Relaxed structures: P63/mmc Er(0001) on Fm-3m Pt(111)

4 cells of Er(0001) on 7 of Pt(111), with [2-1-10] along [2-31]; the film is strained by +3.2% and +3.2% in the plane and −2.1% along its normal. The learned potential PET-MAD placed the film on the substrate, for up to three pairs of terminations. DFT then relaxed up to 6 Å on each side of the interface, with the rest of the substrate held and the rest of the film rigid, and the same atoms of each slab alone.

The interface (Er20Pt42), relaxed in r2SCAN+rVV10:
62
Lattice="-1.3914 7.2298 0 -5.5655 -4.8199 0 0 0 38.4" pbc="T T F"
Pt -5.564 -1.602 6.674
Pt -2.781 -1.602 6.674
Pt -4.172 0.808 6.674
Pt -1.389 0.808 6.674
Pt -5.564 3.218 6.674
Pt -2.781 3.218 6.674
Pt -1.39 5.628 6.674
Pt -5.565 -3.213 8.966
Pt -4.173 -0.803 8.966
Pt -1.391 -0.803 8.966
Pt -5.565 1.607 8.966
Pt -2.782 1.607 8.966
Pt -4.173 4.017 8.966
Pt -1.39 4.017 8.966
Pt -4.174 -2.41 11.217
Pt -5.566 0 11.217
Pt -2.783 0 11.217
Pt 0 0 11.217
Pt -4.174 2.41 11.217
Pt -1.391 2.41 11.217
Pt -2.783 4.82 11.217
Pt -5.566 -1.581 13.479
Pt -2.804 -1.62 13.478
Pt -4.151 0.791 13.48
Pt -1.398 0.808 13.455
Pt -5.559 3.216 13.454
Pt -2.784 3.214 13.488
Pt -1.391 5.617 13.454
Pt -5.577 -3.148 15.686
Pt -1.436 -0.852 15.686
Pt -5.491 1.591 15.687
Pt -2.782 1.612 15.821
Pt -4.16 4.023 15.819
Pt -1.382 4.011 15.818
Pt -4.169 -0.805 15.864
Pt -6.953 2.406 17.699
Pt -4.669 -2.265 18.299
Pt -2.656 -0.509 18.3
Pt -5.184 0.355 18.297
Pt -1.733 2.025 18.33
Pt -4.324 2.893 18.326
Pt -2.28 4.704 18.328
Er -6.955 2.407 20.245
Er -6.259 -1.183 20.327
Er -3.454 1.191 20.328
Er -4.192 4.802 20.327
Er -4.166 -0.798 23.336
Er -1.376 1.612 23.287
Er -4.867 2.81 23.289
Er -2.083 5.234 23.287
Er -6.254 -1.205 25.999
Er -3.472 1.205 25.999
Er -6.95 2.41 25.999
Er -4.167 4.82 25.999
Er -4.165 -0.805 28.817
Er -1.382 1.605 28.817
Er -4.861 2.81 28.817
Er -2.078 5.22 28.817
Er -6.253 -1.217 31.526
Er -3.47 1.193 31.526
Er -6.948 2.398 31.526
Er -4.165 4.808 31.526

The strained slab of P63/mmc Er(0001) alone (Er20), relaxed in r2SCAN+rVV10:
20
Lattice="-1.3914 7.2298 0 -5.5655 -4.8199 0 0 0 25.6" pbc="T T F"
Er -6.248 -1.199 7.432
Er -3.466 1.212 7.435
Er -6.943 2.417 7.434
Er -4.162 4.825 7.434
Er -4.165 -0.806 10.08
Er -1.382 1.604 10.08
Er -4.861 2.809 10.081
Er -2.078 5.218 10.08
Er -6.248 -1.197 12.811
Er -3.466 1.213 12.811
Er -6.944 2.418 12.811
Er -4.161 4.828 12.811
Er -4.159 -0.797 15.629
Er -1.376 1.613 15.629
Er -4.855 2.818 15.629
Er -2.072 5.228 15.629
Er -6.247 -1.209 18.338
Er -3.464 1.201 18.338
Er -6.942 2.406 18.338
Er -4.16 4.816 18.338
